Relaxed structures: Fm-3m SrS(100) on Fm-3m LaP(100)

1 cell of SrS(100) on 1 of LaP(100), with [01-1] along [011]; the film is strained by +0.4% and +0.4% in the plane and +0.1% along its normal. The learned potential PET-MAD placed the film on the substrate, for up to three pairs of terminations. DFT then relaxed up to 6 Å on each side of the interface, with the rest of the substrate held and the rest of the film rigid, and the same atoms of each slab alone.

The interface (8 La, 8 P, 6 S and 6 Sr atoms), relaxed in r2SCAN+rVV10:
28
Lattice="4.2778 0 0 0 4.2778 0 0 0 53.76" pbc="T T F"
P 4.277 0.009 7.343
La 2.141 2.151 7.394
La 0.003 0.008 10.338
P 2.133 2.144 10.305
P 0 0 13.318
La 2.139 2.139 13.318
La 0 0 16.343
P 2.139 2.139 16.343
P 0 0 19.367
La 2.139 2.139 19.367
La 0 0 22.392
P 2.139 2.139 22.392
La 2.14 2.133 25.404
P 0 4.271 25.407
P 2.138 2.127 28.391
La 0 4.267 28.421
Sr 2.137 2.123 31.445
S 4.275 4.262 31.428
S 2.135 2.121 34.439
Sr 4.274 4.26 34.439
Sr 2.135 2.121 37.439
S 4.274 4.26 37.439
S 2.135 2.121 40.454
Sr 4.274 4.26 40.454
Sr 2.14 2.124 43.472
S 4.277 4.264 43.457
Sr 0 4.262 46.408
S 2.138 2.124 46.453

The strained slab of Fm-3m SrS(100) alone (6 S and 6 Sr atoms), relaxed in r2SCAN+rVV10:
12
Lattice="4.2778 0 0 0 4.2778 0 0 0 28.8" pbc="T T F"
Sr 2.136 2.119 6.938
S 4.275 4.259 6.891
S 2.133 2.121 9.893
Sr 4.272 4.258 9.876
Sr 2.134 2.119 12.895
S 4.273 4.258 12.895
S 2.134 2.119 15.911
Sr 4.273 4.258 15.911
Sr 2.139 2.123 18.928
S 4.276 4.262 18.913
S 2.137 2.122 21.909
Sr 4.276 4.26 21.864
